Relaxed structures: Cmcm Sr2Ta2O7(010) on F-43m LiAlSi(100)

3 cells of Sr2Ta2O7(010) on 4 of LiAlSi(100), with [001] along [001]; the film is strained by +3.9% and −0.4% in the plane and −1.1% along its normal. The learned potential PET-MAD placed the film on the substrate, for up to three pairs of terminations. DFT then relaxed up to 6 Å on each side of the interface, with the rest of the substrate held and the rest of the film rigid, and the same atoms of each slab alone.

The interface (32 Al, 32 Li, 84 O, 32 Si, 24 Sr and 24 Ta atoms), relaxed in r2SCAN+rVV10:
228
Lattice="4.1781 4.1781 0 -8.3562 8.3562 0 0 0 64" pbc="T T F"
Li -2.073 4.333 7.624
Li -6.251 8.512 7.624
Al 2.087 5.157 7.828
Al -2.091 9.335 7.828
Si 0.026 2.069 8.26
Si -4.152 6.247 8.26
Si -0.021 6.25 8.264
Si -4.199 10.429 8.264
Li 2.092 2.113 9.727
Li -2.086 6.292 9.727
Al 0.003 0.024 9.814
Al -4.175 4.202 9.814
Al -0.002 4.197 9.813
Al -4.18 8.375 9.813
Li -2.09 2.194 10.019
Li -6.268 6.372 10.019
Si 2.089 4.144 11.336
Si -2.089 8.322 11.336
Si -2.089 4.223 11.353
Si -6.267 8.401 11.353
Li 0 0 12.797
Al -2.089 2.089 12.797
Al 2.089 2.089 12.797
Li -4.178 4.178 12.797
Li 0 4.178 12.797
Al -6.267 6.267 12.797
Al -2.089 6.267 12.797
Li -4.178 8.356 12.797
Si 0 2.089 14.274
Si -4.178 6.267 14.274
Si 0 6.267 14.274
Si -4.178 10.445 14.274
Al 0 0 15.751
Li -2.089 2.089 15.751
Li 2.089 2.089 15.751
Al -4.178 4.178 15.751
Al 0 4.178 15.751
Li -6.267 6.267 15.751
Li -2.089 6.267 15.751
Al -4.178 8.356 15.751
Si -2.089 4.178 17.228
Si 2.089 4.178 17.228
Si -6.267 8.356 17.228
Si -2.089 8.356 17.228
Li 0 0 18.705
Al -2.089 2.089 18.705
Al 2.089 2.089 18.705
Li -4.178 4.178 18.705
Li 0 4.178 18.705
Al -6.267 6.267 18.705
Al -2.089 6.267 18.705
Li -4.178 8.356 18.705
Si 0 2.089 20.183
Si -4.178 6.267 20.183
Si 0 6.267 20.183
Si -4.178 10.445 20.183
Al 0 0 21.66
Li -2.089 2.089 21.66
Li 2.089 2.089 21.66
Al -4.178 4.178 21.66
Al 0 4.178 21.66
Li -6.267 6.267 21.66
Li -2.089 6.267 21.66
Al -4.178 8.356 21.66
Si -2.089 4.178 23.137
Si 2.089 4.178 23.137
Si -6.267 8.356 23.137
Si -2.089 8.356 23.137
Li 0 0 24.614
Al -2.089 2.089 24.614
Al 2.089 2.089 24.614
Li -4.178 4.178 24.614
Li 0 4.178 24.614
Al -6.267 6.267 24.614
Al -2.089 6.267 24.614
Li -4.178 8.356 24.614
Si -4.179 6.269 26.046
Si -4.186 10.445 26.039
Si -0.059 2.082 26.119
Si 0.056 6.265 26.134
Li -2.113 10.455 27.432
Li -2.104 6.356 27.476
Al -4.241 8.366 27.543
Li -6.308 10.348 27.452
Al -4.195 4.216 27.58
Al 0.014 4.175 27.646
Al -4.181 12.469 27.622
Li -2.058 2.091 27.881
Si -6.263 8.127 29.046
Si -2.168 8.53 28.979
Si 2.142 4.035 29.11
Si -2.15 4.357 29.129
Li -4.587 6.109 29.791
Al -5.72 10.194 30.027
Al -1.916 6.526 30.189
Li -0.055 3.737 30.549
O -4.998 10.169 31.668
O -4.15 5.649 31.922
O -1.741 7.066 31.903
Sr 0.862 7.359 31.879
O -0.909 2.616 31.969
Sr -2.525 9.772 32.002
O 0.676 4.879 32.084
Sr 3.152 4.342 32.183
O -6.917 8.108 32.318
Ta -3.053 6.403 33.216
Ta -5.813 9.209 33.24
Ta -0.167 3.717 33.272
O -4.139 8.079 33.355
O 1.411 2.463 33.508
O -1.829 4.829 33.473
O -4.518 10.434 34.669
O -1.077 2.625 34.826
O -4.016 5.606 34.795
O -1.839 7.5 34.759
O 0.81 4.801 34.85
O -6.561 8.396 34.934
Ta 1.948 5.806 36.026
Ta -0.862 8.57 36.006
Ta -3.601 11.384 36.017
Sr 1.251 2.332 36.107
Sr -1.599 5.056 36.095
Sr -4.313 7.899 36.098
O 3.358 4.425 36.191
O 0.652 7.305 36.185
O -2.2 10.001 36.214
O -1.158 2.699 37.494
O 0.936 4.786 37.493
O -3.944 5.484 37.494
O -1.85 7.571 37.493
O -6.729 8.27 37.494
O -4.635 10.357 37.493
O 1.28 2.35 38.755
O -1.505 5.136 38.755
O -4.29 7.921 38.755
Sr 3.368 4.441 38.904
Sr 0.582 7.227 38.904
Sr -2.203 10.012 38.904
Ta -0.112 3.743 38.99
Ta -2.898 6.529 38.99
Ta -5.683 9.314 38.99
O -1.162 2.674 40.181
O 0.942 4.813 40.178
O -3.948 5.459 40.181
O -1.844 7.598 40.178
O -6.733 8.245 40.181
O -4.629 10.384 40.178
O 3.37 4.442 41.48
O 0.585 7.227 41.48
O -2.2 10.013 41.48
Ta 1.976 5.836 41.792
Ta -0.81 8.621 41.792
Ta -3.595 11.406 41.792
O -1.235 2.637 43.054
O 1.01 4.854 43.053
O -4.021 5.422 43.054
O -1.776 7.639 43.053
O -6.806 8.208 43.054
O -4.561 10.424 43.053
Sr 1.281 2.353 43.195
Sr -1.505 5.138 43.195
Sr -4.29 7.924 43.195
Sr 1.976 5.832 45.226
Sr -0.809 8.618 45.226
Sr -3.595 11.403 45.226
O 0.315 1.37 45.368
O 2.247 3.332 45.37
O -2.471 4.155 45.368
O -0.539 6.117 45.37
O -5.256 6.941 45.368
O -3.324 8.902 45.37
Ta 1.279 2.351 46.63
Ta -1.507 5.136 46.63
Ta -4.292 7.921 46.63
O -0.111 3.746 46.942
O -2.896 6.531 46.942
O -5.681 9.316 46.942
O 0.248 1.331 48.245
O 2.318 3.37 48.244
O -2.538 4.117 48.245
O -0.467 6.156 48.244
O -5.323 6.902 48.245
O -3.253 8.941 48.244
Ta 3.369 4.441 49.433
Ta 0.584 7.226 49.433
Ta -2.201 10.011 49.433
Sr -0.113 3.745 49.518
Sr -2.899 6.53 49.518
Sr -5.684 9.316 49.518
O 1.979 5.834 49.667
O -0.807 8.619 49.667
O -3.592 11.404 49.667
O 0.234 1.306 50.931
O 2.328 3.393 50.93
O -2.551 4.091 50.931
O -0.457 6.179 50.93
O -5.337 6.877 50.931
O -3.242 8.964 50.93
O -0.112 3.743 52.191
O -2.898 6.528 52.191
O -5.683 9.314 52.191
Ta 1.285 2.353 52.418
Ta -1.501 5.138 52.418
Sr 1.983 5.839 52.372
Ta -4.286 7.924 52.418
Sr -0.802 8.624 52.372
Sr -3.588 11.41 52.372
O 0.246 1.317 53.637
O 2.325 3.397 53.627
O -2.539 4.102 53.637
O -0.461 6.182 53.627
O -5.324 6.887 53.637
O -3.246 8.967 53.627
O 1.98 5.836 54.948
O -0.805 8.622 54.948
O -3.591 11.407 54.948
Ta 3.369 4.439 55.342
Ta 0.584 7.224 55.342
Ta -2.202 10.009 55.342
Sr -0.121 3.741 55.913
Sr -2.906 6.527 55.913
Sr -5.692 9.312 55.913
O 0.23 1.3 56.431
O 2.322 3.393 56.417
O -2.555 4.086 56.431
O -0.463 6.178 56.417
O -5.341 6.871 56.431
O -3.249 8.964 56.417

The strained slab of Cmcm Sr2Ta2O7(010) alone (84 O, 24 Sr and 24 Ta atoms), relaxed in r2SCAN+rVV10:
132
Lattice="4.1781 4.1781 0 -8.3562 8.3562 0 0 0 38.4" pbc="T T F"
O 0.615 4.479 6.927
O -2.17 7.264 6.926
O -4.957 10.05 6.926
O -1.462 2.403 7.16
O -4.247 5.189 7.161
O -7.032 7.973 7.161
Sr 2.983 4.062 7.514
Sr 0.198 6.847 7.514
Sr -2.588 9.632 7.511
Ta -0.373 3.491 8.123
Ta -3.158 6.277 8.123
Ta -5.944 9.062 8.123
O 1.161 2.239 8.512
O -1.623 5.026 8.512
O -4.408 7.812 8.512
O 0.969 4.832 9.736
O -1.816 7.617 9.736
O -4.603 10.404 9.736
O -1.13 2.733 9.945
O -3.915 5.519 9.945
O -6.7 8.303 9.945
Sr 1.218 2.296 11.094
Sr -1.567 5.083 11.094
Ta 1.926 5.79 11.051
Sr -4.352 7.868 11.095
Ta -0.859 8.575 11.051
Ta -3.644 11.361 11.051
O 3.334 4.411 11.266
O 0.548 7.196 11.266
O -2.238 9.981 11.265
O -1.179 2.686 12.54
O 0.915 4.773 12.538
O -3.965 5.471 12.54
O -1.871 7.558 12.538
O -6.75 8.257 12.54
O -4.656 10.344 12.538
O 1.26 2.337 13.8
O -1.526 5.122 13.8
O -4.311 7.908 13.8
Sr 3.347 4.428 13.95
Sr 0.561 7.213 13.95
Sr -2.224 9.999 13.95
Ta -0.133 3.73 14.036
Ta -2.918 6.516 14.036
Ta -5.704 9.301 14.036
O -1.183 2.661 15.226
O 0.921 4.8 15.224
O -3.969 5.446 15.226
O -1.865 7.585 15.224
O -6.754 8.232 15.226
O -4.65 10.371 15.224
O 3.35 4.429 16.526
O 0.564 7.214 16.526
O -2.221 9.999 16.526
Ta 1.955 5.822 16.838
Ta -0.831 8.608 16.838
Ta -3.616 11.393 16.838
O -1.256 2.624 18.1
O 0.989 4.84 18.098
O -4.042 5.409 18.1
O -1.796 7.626 18.098
O -6.827 8.194 18.1
O -4.582 10.411 18.098
Sr 1.26 2.34 18.24
Sr -1.526 5.125 18.24
Sr -4.311 7.911 18.24
Sr 1.955 5.819 20.271
Sr -0.83 8.604 20.271
Sr -3.616 11.39 20.271
O 0.294 1.357 20.414
O 2.226 3.318 20.416
O -2.492 4.142 20.414
O -0.559 6.104 20.416
O -5.277 6.928 20.414
O -3.345 8.889 20.416
Ta 1.258 2.337 21.676
Ta -1.528 5.123 21.676
Ta -4.313 7.908 21.676
O -0.132 3.732 21.988
O -2.917 6.518 21.988
O -5.702 9.303 21.988
O 0.227 1.318 23.291
O 2.297 3.357 23.29
O -2.559 4.103 23.291
O -0.488 6.142 23.29
O -5.344 6.889 23.291
O -3.274 8.928 23.29
Ta 3.348 4.427 24.478
Ta 0.563 7.213 24.478
Ta -2.222 9.998 24.478
Sr -0.134 3.732 24.564
Sr -2.92 6.517 24.564
Sr -5.705 9.303 24.564
O 1.958 5.82 24.712
O -0.828 8.606 24.712
O -3.613 11.391 24.712
O 0.213 1.293 25.977
O 2.308 3.38 25.975
O -2.572 4.078 25.977
O -0.478 6.165 25.975
O -5.357 6.864 25.977
O -3.263 8.951 25.975
O -0.133 3.73 27.237
O -2.919 6.515 27.237
O -5.704 9.3 27.237
Sr 1.962 5.825 27.418
Sr -0.823 8.611 27.418
Sr -3.609 11.396 27.418
Ta 1.264 2.34 27.463
Ta -1.522 5.125 27.463
Ta -4.307 7.911 27.463
O 0.226 1.303 28.683
O 2.304 3.384 28.673
O -2.56 4.089 28.683
O -0.482 6.169 28.673
O -5.345 6.874 28.683
O -3.267 8.954 28.673
O 1.959 5.823 29.994
O -0.826 8.609 29.994
O -3.612 11.394 29.994
Ta 3.348 4.425 30.387
Ta 0.563 7.211 30.387
Ta -2.223 9.996 30.387
Sr -0.142 3.728 30.958
Sr -2.927 6.514 30.958
Sr -5.713 9.299 30.958
O 0.209 1.287 31.477
O 2.301 3.38 31.463
O -2.576 4.073 31.477
O -0.484 6.165 31.463
O -5.362 6.858 31.477
O -3.269 8.95 31.463

The interface (32 Al, 32 Li, 84 O, 32 Si, 24 Sr and 24 Ta atoms), relaxed in r2SCAN+rVV10:
228
Lattice="4.1781 4.1781 0 -8.3562 8.3562 0 0 0 64" pbc="T T F"
Si -0.01 6.267 7.098
Si -4.188 10.445 7.098
Li -1.831 2.086 8.375
Li 1.826 2.086 8.392
Li -6.009 6.264 8.375
Li -2.352 6.264 8.392
Al 0 4.77 8.937
Al -0.001 7.763 8.932
Al -4.179 8.948 8.937
Al -4.18 11.941 8.932
Si -2.091 4.177 10.219
Si 2.089 4.178 10.218
Si -6.269 8.355 10.219
Si -2.09 8.356 10.218
Li -0.001 0.028 11.726
Li -4.179 4.206 11.726
Li -0.001 4.151 11.727
Al -2.088 6.265 11.662
Al 2.087 6.267 11.662
Li -4.179 8.329 11.727
Al -6.266 10.443 11.662
Al -2.091 10.445 11.662
Si 0 2.089 13.169
Si -4.178 6.267 13.169
Si 0 6.267 13.169
Si -4.178 10.445 13.169
Al 0 0 14.646
Li -2.089 2.089 14.646
Li 2.089 2.089 14.646
Al -4.178 4.178 14.646
Al 0 4.178 14.646
Li -6.267 6.267 14.646
Li -2.089 6.267 14.646
Al -4.178 8.356 14.646
Si -2.089 4.178 16.123
Si 2.089 4.178 16.123
Si -6.267 8.356 16.123
Si -2.089 8.356 16.123
Li 0 0 17.6
Al -2.089 2.089 17.6
Al 2.089 2.089 17.6
Li -4.178 4.178 17.6
Li 0 4.178 17.6
Al -6.267 6.267 17.6
Al -2.089 6.267 17.6
Li -4.178 8.356 17.6
Si 0 2.089 19.078
Si -4.178 6.267 19.078
Si 0 6.267 19.078
Si -4.178 10.445 19.078
Al 0 0 20.555
Li -2.089 2.089 20.555
Li 2.089 2.089 20.555
Al -4.178 4.178 20.555
Al 0 4.178 20.555
Li -6.267 6.267 20.555
Li -2.089 6.267 20.555
Al -4.178 8.356 20.555
Si -2.089 4.178 22.032
Si 2.089 4.178 22.032
Si -6.267 8.356 22.032
Si -2.089 8.356 22.032
Li 0 0 23.509
Al -2.089 2.089 23.509
Al 2.089 2.089 23.509
Li -4.178 4.178 23.509
Li 0 4.178 23.509
Al -6.267 6.267 23.509
Al -2.089 6.267 23.509
Li -4.178 8.356 23.509
Si 0 2.089 24.986
Si -4.178 6.267 24.986
Si 0 6.267 24.986
Si -4.178 10.445 24.986
Al -4.177 4.202 26.409
Al 0.02 4.156 26.439
Li 2.099 6.229 26.423
Li -2.104 6.293 26.421
Li -6.265 6.293 26.481
Al -4.196 8.37 26.505
Li -6.25 10.41 26.461
Al -4.183 12.521 26.533
Si -2.059 4.205 27.829
Si -2.084 8.364 27.908
Si 2.071 4.144 27.986
Si -6.279 8.316 28.069
Al 1.848 6.305 29.216
Li 0.036 8.316 29.184
Al 1.498 2.064 29.259
Al -1.84 6.285 29.307
Al -6.086 6.174 29.481
Li -0.089 4.208 29.608
Li -4.125 8.597 29.679
Si -3.889 6.162 30.65
Si -0.491 1.755 30.83
Li -3.621 11.834 31.124
O -0.692 2.814 32.26
Sr -3.251 3.287 32.315
O -3.796 5.853 32.365
O -4.535 10.538 32.53
O -6.588 8.322 32.577
O 1.115 5.016 32.778
O -1.52 7.625 32.768
Sr -2.04 10.084 33.144
Sr 3.548 4.566 33.591
Ta -5.512 9.418 33.614
Ta 0.073 3.875 33.712
Ta -2.658 6.641 33.769
O -1.59 4.956 33.947
O 1.375 2.38 34.026
O -4.095 8.061 33.975
O -1.131 2.513 35.209
O -4.065 5.485 35.219
O -6.68 8.233 35.305
O -4.62 10.367 35.319
O 0.855 4.671 35.432
O -1.887 7.403 35.455
Sr 1.392 2.36 36.602
Sr -1.43 5.125 36.629
Ta 2.024 5.832 36.566
Sr -4.207 7.975 36.587
Ta -0.741 8.62 36.561
Ta -3.52 11.398 36.568
O 3.378 4.38 36.707
O 0.64 7.219 36.707
O -2.224 9.929 36.729
O -1.122 2.673 38.028
O 0.972 4.76 38.026
O -3.908 5.458 38.028
O -1.813 7.545 38.026
O -6.693 8.244 38.028
O -4.599 10.331 38.026
O 1.317 2.324 39.288
O -1.469 5.11 39.288
O -4.254 7.895 39.288
Sr 3.404 4.415 39.437
Sr 0.619 7.201 39.437
Sr -2.167 9.986 39.437
Ta -0.076 3.717 39.523
Ta -2.861 6.503 39.523
Ta -5.647 9.288 39.523
O -1.126 2.648 40.714
O 0.978 4.787 40.712
O -3.911 5.433 40.714
O -1.807 7.572 40.712
O -6.697 8.219 40.714
O -4.593 10.358 40.712
O 3.407 4.416 42.014
O 0.621 7.201 42.014
O -2.164 9.987 42.014
Ta 2.012 5.81 42.326
Ta -0.773 8.595 42.326
Ta -3.559 11.38 42.326
O -1.199 2.611 43.588
O 1.046 4.827 43.586
O -3.984 5.396 43.588
O -1.739 7.613 43.586
O -6.77 8.182 43.588
O -4.525 10.398 43.586
Sr 1.317 2.327 43.728
Sr -1.469 5.112 43.728
Sr -4.254 7.898 43.728
Sr 2.013 5.806 45.759
Sr -0.773 8.592 45.759
Sr -3.558 11.377 45.759
O 0.351 1.344 45.902
O 2.283 3.305 45.904
O -2.434 4.129 45.902
O -0.502 6.091 45.904
O -5.22 6.915 45.902
O -3.288 8.876 45.904
Ta 1.315 2.325 47.164
Ta -1.47 5.11 47.164
Ta -4.256 7.895 47.164
O -0.074 3.72 47.475
O -2.86 6.505 47.475
O -5.645 9.29 47.475
O 0.284 1.305 48.778
O 2.354 3.344 48.778
O -2.502 4.091 48.778
O -0.431 6.13 48.778
O -5.287 6.876 48.778
O -3.216 8.915 48.778
Ta 3.406 4.415 49.966
Ta 0.62 7.2 49.966
Ta -2.165 9.985 49.966
Sr -0.077 3.719 50.052
Sr -2.862 6.504 50.052
Sr -5.648 9.29 50.052
O 2.015 5.808 50.2
O -0.771 8.593 50.2
O -3.556 11.378 50.2
O 0.271 1.28 51.465
O 2.365 3.367 51.463
O -2.515 4.066 51.465
O -0.421 6.153 51.463
O -5.3 6.851 51.465
O -3.206 8.938 51.463
O -0.076 3.717 52.725
O -2.861 6.502 52.725
O -5.647 9.288 52.725
Sr 2.019 5.813 52.906
Sr -0.766 8.598 52.906
Sr -3.551 11.384 52.906
Ta 1.321 2.327 52.951
Ta -1.464 5.112 52.951
Ta -4.25 7.898 52.951
O 0.283 1.29 54.17
O 2.361 3.371 54.16
O -2.502 4.076 54.17
O -0.424 6.156 54.16
O -5.288 6.861 54.17
O -3.21 8.941 54.16
O 2.016 5.811 55.482
O -0.769 8.596 55.482
O -3.555 11.381 55.482
Ta 3.405 4.413 55.875
Ta 0.62 7.198 55.875
Ta -2.165 9.983 55.875
Sr -0.085 3.715 56.446
Sr -2.87 6.501 56.446
Sr -5.655 9.286 56.446
O 0.266 1.274 56.964
O 2.359 3.367 56.951
O -2.519 4.06 56.964
O -0.427 6.152 56.951
O -5.304 6.845 56.964
O -3.212 8.938 56.951
